Relaxed surfaces of S5Y14N9 (R-3m)

Miller indices refer to the conventional cell with roughly a = 3.6 Å, c = 128.3 Å. A slab's termination, or an adsorbate's site, needn't be the most stable one. Unless it was free, the lattice is the bulk crystal's, which may come from another functional.

A (0 1 -1 14) slab (36 N, 20 S and 56 Y atoms), relaxed in r2SCAN with the first 66 atoms held:
112
Lattice="3.5716 0 0 0 45.0854 0 0 0 30.0378" pbc="T T F"
Y 0 4.932 11.953
Y 0 11.57 12.02
Y 1.786 21.13 11.985
Y 1.786 2.064 12.072
Y 0 18.265 12.105
Y 1.786 27.917 12.102
Y 0 37.497 12.075
Y 1.786 8.759 12.158
Y 1.786 15.397 12.224
Y 0 44.285 12.192
N 0 26.204 12.612
N 1.786 35.8 12.59
Y 1.786 24.721 13.199
Y 0 34.304 13.172
N 0 3.101 13.511
S 1.786 6.354 13.522
N 1.786 19.316 13.549
S 0 41.827 13.538
N 1.786 0.023 13.559
N 0 9.669 13.554
S 1.786 12.985 13.586
N 0 16.238 13.597
S 0 22.597 13.569
S 1.786 32.212 13.554
Y 0 30.12 13.935
Y 1.786 39.703 13.909
N 1.786 28.625 14.518
N 0 38.22 14.496
Y 1.786 3.942 14.883
Y 1.786 10.58 14.95
Y 0 20.139 14.915
Y 0 1.074 15.002
Y 1.786 17.275 15.036
Y 0 26.927 15.033
Y 1.786 36.507 15.005
Y 0 7.769 15.088
Y 1.786 43.295 15.122
Y 0 14.406 15.155
N 1.786 25.214 15.542
N 0 34.809 15.52
Y 0 23.731 16.129
Y 1.786 33.314 16.103
N 1.786 2.11 16.441
S 0 5.364 16.452
N 1.786 8.679 16.484
S 0 11.995 16.516
N 1.786 15.248 16.527
N 0 18.326 16.479
S 1.786 21.607 16.5
S 0 31.222 16.484
S 1.786 40.837 16.468
N 0 44.118 16.489
Y 0 38.713 16.839
Y 1.786 29.13 16.865
N 0 27.634 17.448
N 1.786 37.23 17.426
Y 0 2.952 17.814
Y 1.786 19.149 17.846
Y 1.786 0.084 17.933
Y 0 9.59 17.88
Y 0 35.517 17.936
Y 1.786 6.778 18.018
Y 0 16.284 17.966
Y 1.786 25.937 17.963
Y 1.786 13.416 18.085
Y 0 42.304 18.053
S 1.786 8.955 7.517
S 0 43.683 7.585
N 0 5.168 8.145
Y 1.786 41.677 8.15
Y 1.786 6.342 8.459
N 0 40.225 8.768
Y 1.786 0.09 9.171
Y 0 3.347 9.158
Y 0 9.815 9.19
Y 1.786 38.472 9.323
N 0 36.837 9.79
Y 1.786 35.327 10.263
S 0 33.174 10.353
S 0 7.47 10.511
N 0 0.862 10.608
S 1.786 42.8 10.609
N 1.786 3.978 10.749
N 1.786 10.616 10.792
Y 0 40.708 11.039
Y 1.786 31.151 11.116
N 0 20.213 11.219
N 1.786 39.183 11.542
N 0 29.663 11.618
N 1.786 33.771 18.419
N 0 24.251 18.495
N 1.786 43.221 18.819
Y 0 32.283 18.922
Y 1.786 22.726 18.999
N 0 7.732 19.246
N 0 14.371 19.289
N 1.786 17.487 19.43
S 0 20.634 19.429
S 1.786 10.878 19.527
S 1.786 30.26 19.685
Y 0 28.107 19.775
N 1.786 26.597 20.248
Y 0 24.962 20.715
Y 1.786 8.533 20.848
Y 1.786 15.002 20.88
Y 0 18.258 20.867
N 1.786 23.209 21.27
Y 0 12.007 21.579
N 1.786 13.181 21.893
Y 0 21.757 21.887
S 0 9.393 22.521
S 1.786 19.751 22.453

A (0001) slab (18 N, 10 S and 28 Y atoms), relaxed in r2SCAN with the first 46 atoms held:
56
Lattice="3.5716 0 0 0 6.1861 0 0 0 58.0124" pbc="T T F"
Y 0 0 12.223
Y 1.786 3.093 12.223
N 0 2.062 13.665
N 1.786 5.155 13.665
Y 1.786 1.031 14.902
Y 0 4.124 14.902
S 0 0 16.751
S 1.786 3.093 16.751
Y 0 2.062 18.593
Y 1.786 5.155 18.593
N 1.786 1.031 19.902
N 0 4.124 19.902
Y 0 0 21.212
Y 1.786 3.093 21.212
S 0 2.062 23.053
S 1.786 5.155 23.053
Y 1.786 1.031 24.902
Y 0 4.124 24.902
N 0 0 26.139
N 1.786 3.093 26.139
Y 0 2.062 27.581
Y 1.786 5.155 27.581
N 1.786 1.031 29.04
N 0 4.124 29.04
Y 0 0 30.257
Y 1.786 3.093 30.257
S 0 2.062 32.154
S 1.786 5.155 32.154
Y 0 0 34.048
Y 1.786 3.093 34.048
N 1.786 1.031 35.265
N 0 4.124 35.265
Y 0 2.062 36.725
Y 1.786 5.155 36.725
N 0 0 38.168
N 1.786 3.093 38.168
Y 1.786 1.031 39.399
Y 0 4.124 39.399
S 0 2.062 41.258
S 1.786 5.155 41.258
Y 0 0 43.118
Y 1.786 3.093 43.118
N 1.786 1.031 44.348
N 0 4.124 44.348
Y 0 2.062 45.792
Y 1.786 5.155 45.792
S 0 0.056 7.824
Y 1.786 5.222 9.49
Y 0 2.008 9.556
N 1.786 1.045 10.796
N 0 4.118 10.794
N 1.786 3.107 47.219
N 0 6.18 47.221
Y 1.786 1.098 48.524
Y 0 4.071 48.458
S 0 2.118 50.191
